Relaxed structures: Al on In2AsP(001)

The contact is strained to fit the semiconductor's face, in one or more orientations, and the learned potential PET-MAD chose the terminations. DFT then relaxed each cell, with the semiconductor's middle held.

A periodic cell with two interfaces (Al25As11In18P12), relaxed in r2SCAN:
66
Lattice="4.2473 4.2479 0 -4.2473 4.2479 0 -1.004 -2.6599 42.9503" pbc="T T T"
As -2.124 4.248 1.5
As 2.124 4.248 1.5
In -2.124 2.124 3.049
In 2.124 2.124 3.049
P 0 2.124 4.501
P 0 6.372 4.501
In 0 0 5.954
In 0 4.248 5.954
As -2.124 4.248 7.501
As 2.124 4.248 7.501
In -2.129 2.126 9.051
In 2.122 2.126 9.051
P -0.004 2.143 10.505
P -0.004 6.387 10.511
In -0.006 0.024 11.958
In 0 4.263 11.969
As -2.135 4.278 13.534
As 2.126 4.282 13.542
Al 2.092 2.154 14.844
Al -2.13 2.164 14.857
P -0.01 2.13 15.998
As -0.031 6.37 16.259
Al -0.122 0.107 17.274
Al 1.623 5.178 17.902
Al -1.823 5.137 18.044
Al -0.042 2.945 18.213
Al 2.206 2.911 19.836
Al -0.019 0.735 19.873
Al -2.223 2.783 19.87
Al 0.039 5.05 20.055
Al 0.008 2.824 21.729
Al -2.169 4.93 21.728
Al -2.05 0.737 21.834
Al -4.239 2.856 21.883
Al 0.035 4.931 23.595
Al 0.042 0.719 23.729
Al 2.016 2.768 23.683
Al -2.082 2.855 23.743
Al -2.117 0.607 25.518
Al -4.244 2.802 25.531
Al -0.065 2.821 25.625
Al -1.877 4.898 25.632
P 0.841 1.401 27.313
Al 2.45 3.139 27.539
Al 0.31 5.064 27.56
Al -3.132 3.413 28.327
P -0.977 3.826 29.291
P -0.845 -0.603 29.619
In -0.936 1.68 30.79
In -1.05 5.763 30.988
As -3.073 1.583 32.398
As 1.077 1.589 32.49
In -3.137 3.68 33.991
In 1.134 3.736 33.997
P -1.004 -0.536 35.449
P -1.004 3.712 35.449
In -1.004 1.588 36.903
In -1.004 5.836 36.903
As -3.128 1.588 38.45
As 1.12 1.588 38.45
In -3.128 3.712 39.998
In 1.12 3.712 39.998
P -1.004 -0.536 41.45
P -1.004 3.712 41.45
In -1.004 1.588 42.904
In -1.004 5.836 42.904

A periodic cell with two interfaces (Al54As21In36P22), relaxed in r2SCAN:
133
Lattice="8.4947 0 0 0 8.4958 0 -2.0417 -3.6252 42.6648" pbc="T T T"
As 2.124 0 1.5
As 6.371 0 1.5
As 2.124 4.248 1.5
As 6.371 4.248 1.5
In 2.124 2.124 3.049
In 6.371 2.124 3.049
In 2.124 6.372 3.049
In 6.371 6.372 3.049
P 0 2.124 4.501
P 4.247 2.124 4.501
P 0 6.372 4.501
P 4.247 6.372 4.501
In 0 0 5.954
In 4.247 0 5.954
In 0 4.248 5.954
In 4.247 4.248 5.954
As 2.124 0 7.501
As 6.371 0 7.501
As 2.124 4.248 7.501
As 6.371 4.248 7.501
In 2.141 6.369 9.049
In 6.347 6.369 9.049
In 2.156 2.127 9.063
In 6.334 2.127 9.063
P -0.004 6.328 10.448
P -0.003 2.134 10.452
P 4.245 6.379 10.54
P 4.245 2.129 10.592
In -0.004 -0.021 11.822
In -0.003 4.229 11.94
In 4.244 -0.023 12.056
In 4.244 4.286 12.054
As 2.001 -0.041 13.514
As 6.486 -0.041 13.517
As 2.062 4.331 13.597
As 6.425 4.333 13.598
Al 1.898 2.126 14.794
Al 6.576 2.128 14.796
Al 1.478 6.456 15.029
Al 7.013 6.458 15.031
P 4.235 1.323 15.702
Al -0.005 2.407 16.848
Al -0.002 -0.425 17.082
Al 2.8 -0.401 17.078
Al 5.687 -0.401 17.078
Al -0.009 5.193 17.088
Al 2.83 5.305 17.139
Al 5.661 5.306 17.134
Al 2.828 2.502 17.293
Al 5.654 2.505 17.293
Al 1.4 1.05 19.064
Al 7.088 1.05 19.061
Al 1.409 6.683 19.125
Al 4.243 6.748 19.062
Al 7.074 6.682 19.128
Al 4.244 1.033 19.208
Al 1.403 3.856 19.153
Al 4.24 3.885 19.151
Al 7.081 3.855 19.154
Al -0.006 -0.362 21.012
Al -0.004 2.461 21.038
Al -0.009 5.287 21.005
Al 2.835 5.3 21.042
Al 5.65 5.302 21.042
Al 2.817 -0.385 21.07
Al 5.668 -0.384 21.072
Al 2.838 2.457 21.129
Al 5.652 2.457 21.124
Al 1.382 -1.828 22.949
Al 7.098 -1.829 22.958
Al 1.373 1.064 23.042
Al 7.112 1.065 23.049
Al 1.383 3.893 23.024
Al 7.097 3.893 23.031
Al 4.244 -1.79 23.09
Al 4.245 0.991 23.081
Al 4.25 3.929 23.101
Al 2.66 -0.378 24.972
Al 5.83 -0.383 24.987
Al 2.79 2.469 24.972
Al 5.709 2.466 25
Al -0.003 -0.898 25.119
Al 2.274 5.331 25.191
Al 6.381 5.328 25.239
Al 0.004 3.079 25.298
P 0.083 5.471 26.398
Al 4.24 0.845 26.657
As 4.319 5.085 26.688
Al 7.197 1.41 27.039
Al 1.392 1.515 27.089
Al 0.082 -1.149 27.945
Al 4.331 -1.351 28.029
Al 4.33 3.011 28.101
P 2.211 2.726 29.085
P 6.45 2.693 29.058
P 2.173 -1.408 29.182
P 6.484 -1.418 29.181
In 6.528 4.868 30.529
In 2.125 4.896 30.554
In 2.244 0.691 30.665
In 6.411 0.684 30.664
As 4.333 4.848 32.057
As 4.328 0.621 32.234
As 0.081 0.659 32.163
As 0.072 4.874 32.182
In 4.33 -1.558 33.694
In 0.081 -1.473 33.705
In 0.082 2.751 33.725
In 4.329 2.784 33.707
P 2.206 -1.501 35.164
P 6.453 -1.501 35.164
P 2.206 2.747 35.164
P 6.453 2.747 35.164
In 2.206 0.623 36.617
In 6.453 0.623 36.617
In 2.206 4.871 36.617
In 6.453 4.871 36.617
As 0.082 0.623 38.164
As 4.329 0.623 38.164
As 0.082 4.871 38.164
As 4.329 4.871 38.164
In 0.082 -1.501 39.712
In 4.329 -1.501 39.712
In 0.082 2.747 39.712
In 4.329 2.747 39.712
P 2.206 -1.501 41.165
P 6.453 -1.501 41.165
P 2.206 2.747 41.165
P 6.453 2.747 41.165
In 2.206 0.623 42.618
In 6.453 0.623 42.618
In 2.206 4.871 42.618
In 6.453 4.871 42.618

A periodic cell with two interfaces (Al49As21In36P21), relaxed in r2SCAN:
127
Lattice="8.4947 0 0 0 8.4958 0 -4.2302 -3.1557 41.2371" pbc="T T T"
As 2.124 0 1.5
As 6.371 0 1.5
As 2.124 4.248 1.5
As 6.371 4.248 1.5
In 2.124 2.124 3.049
In 6.371 2.124 3.049
In 2.124 6.372 3.049
In 6.371 6.372 3.049
P 0 2.124 4.501
P 4.247 2.124 4.501
P 0 6.372 4.501
P 4.247 6.372 4.501
In 0 0 5.954
In 4.247 0 5.954
In 0 4.248 5.954
In 4.247 4.248 5.954
As 2.124 0 7.501
As 6.371 0 7.501
As 2.124 4.248 7.501
As 6.371 4.248 7.501
In 2.149 6.373 9.046
In 6.346 6.373 9.046
In 2.146 2.121 9.057
In 6.349 2.121 9.057
P 0.001 6.358 10.434
P 0.001 2.114 10.462
P 4.248 2.101 10.546
P 4.248 6.38 10.527
In 0.002 -0.029 11.876
In 0.002 4.249 11.885
In 4.25 -0.019 12.05
In 4.25 4.248 11.982
As 2.033 -0.029 13.531
As 6.468 -0.029 13.533
As 2.074 4.258 13.487
As 6.426 4.257 13.488
Al 1.976 2.132 14.819
Al 6.534 2.132 14.819
Al 2.007 6.346 14.894
Al 6.497 6.344 14.893
As 4.255 2.052 15.763
P 4.253 6.34 15.771
Al 0.009 2.364 16.623
Al 0.009 5.351 16.638
Al 0.016 -0.416 16.786
Al 4.262 4.252 17.009
Al 4.257 -0.126 17.054
Al 6.472 6.72 18.246
Al 2.017 1.043 18.257
Al 6.507 1.042 18.254
Al 1.964 3.846 18.258
Al 6.558 3.846 18.257
Al 2.052 6.718 18.25
Al 4.264 2.463 19.506
Al 0.016 -0.383 19.634
Al 0.015 5.297 19.586
Al 4.264 5.308 19.558
Al 4.265 -0.398 19.676
Al 0.015 2.435 19.652
Al -2.103 1.038 21.004
Al 2.138 1.038 21.006
Al -2.113 3.881 21.005
Al 2.147 3.88 21.007
Al -2.095 6.71 21.022
Al 2.128 6.71 21.023
Al 4.266 2.463 22.324
Al 0.017 5.275 22.307
Al 4.265 5.289 22.341
Al 4.266 -0.364 22.442
Al 0.019 -0.339 22.351
Al 0.017 2.47 22.398
Al -2.113 -1.676 23.849
Al 2.148 -1.675 23.85
Al -2.127 3.861 23.828
Al 2.161 3.861 23.828
Al -2.132 1.09 23.886
Al 2.164 1.09 23.888
Al 0.017 5.334 24.956
Al 4.263 5.359 25.018
Al 0.017 -0.284 25.167
Al 4.265 -0.286 25.219
Al 0.015 2.506 25.186
Al 4.264 2.473 25.192
Al -2.122 -1.836 26.574
Al 2.151 -1.837 26.573
Al -2.103 4.033 26.556
Al 2.132 4.033 26.556
P 0.011 -0.976 27.641
P 4.258 -0.986 27.674
P 0.011 3.18 27.664
P 4.258 3.194 27.651
In 0.013 1.096 29.189
In 4.261 1.107 29.193
In 4.273 5.342 29.185
In 0.027 5.353 29.162
As -2.108 1.1 30.74
As 2.135 1.1 30.739
As -2.094 5.348 30.735
As 2.144 5.348 30.735
In -2.108 -1.024 32.29
In 2.141 -1.024 32.29
In -2.105 3.221 32.289
In 2.139 3.221 32.289
P 0.017 -1.032 33.736
P 4.265 -1.032 33.736
P 0.017 3.216 33.736
P 4.265 3.216 33.736
In 0.017 1.092 35.189
In 4.265 1.092 35.189
In 0.017 5.34 35.189
In 4.265 5.34 35.189
As -2.106 1.092 36.736
As 2.141 1.092 36.736
As -2.106 5.34 36.736
As 2.141 5.34 36.736
In -2.106 -1.032 38.285
In 2.141 -1.032 38.285
In -2.106 3.216 38.285
In 2.141 3.216 38.285
P 0.017 -1.032 39.737
P 4.265 -1.032 39.737
P 0.017 3.216 39.737
P 4.265 3.216 39.737
In 0.017 1.092 41.19
In 4.265 1.092 41.19
In 0.017 5.34 41.19
In 4.265 5.34 41.19

A periodic cell with two interfaces (Al29As10In18P12), relaxed in r2SCAN:
69
Lattice="4.2473 4.2479 0 -4.2473 4.2479 0 3.1688 0.7854 43.7328" pbc="T T T"
As -2.124 4.248 1.5
As 2.124 4.248 1.5
In 2.124 2.124 3.049
In 2.124 6.372 3.049
P 0 2.124 4.501
P 0 6.372 4.501
In 0 4.248 5.954
In 4.247 4.248 5.954
As -2.124 4.248 7.501
As 2.124 4.248 7.501
In 2.116 2.124 9.041
In 2.119 6.37 9.042
P -0.005 2.113 10.496
P -0.008 6.362 10.49
In -0.02 4.241 11.941
In 4.244 4.23 11.941
As -2.136 4.22 13.523
As 2.11 4.233 13.505
Al 2.044 2.111 14.811
Al 2.168 6.337 14.84
P -0.033 6.371 16.006
Al 0.004 2.159 16.508
Al 0.796 4.507 17.445
Al 3.527 4.022 17.492
Al -1.911 5.571 17.544
Al 1.922 7.165 17.564
Al 1.74 2.983 19.635
Al 0.05 6.387 19.637
Al -0.785 3.855 19.665
Al 5.093 4.691 19.719
Al 2.593 5.565 19.662
Al 0.049 2.171 21.942
Al 3.431 3.87 21.901
Al 0.904 4.716 21.853
Al -1.666 5.569 21.86
Al 1.756 7.257 21.851
Al 0.06 6.43 24.002
Al -0.817 3.904 24.067
Al 5.113 4.734 24.131
Al 2.576 5.56 24.079
Al 1.725 3.011 24.227
Al 1.672 7.15 26.136
Al 3.35 4.145 26.302
Al -1.316 5.554 26.284
Al 0.079 2.698 26.361
Al 1.056 4.937 27.418
P 5.276 5.042 27.759
Al 1.082 7.112 28.97
Al 1.014 2.872 29.062
P 3.186 2.882 30.183
P 3.151 7.137 30.251
In -1.066 5.028 31.696
In 3.156 4.995 31.693
As 5.291 5.023 33.228
As 1.046 5.017 33.252
In 1.042 2.892 34.788
In 1.048 7.153 34.783
P 3.169 2.909 36.232
P 3.169 7.157 36.232
In -1.079 5.033 37.685
In 3.169 5.033 37.685
As 1.045 5.033 39.232
As 5.292 5.033 39.232
In 1.045 2.909 40.78
In 1.045 7.157 40.78
P 3.169 2.909 42.233
P 3.169 7.157 42.233
In -1.079 5.033 43.686
In 3.169 5.033 43.686
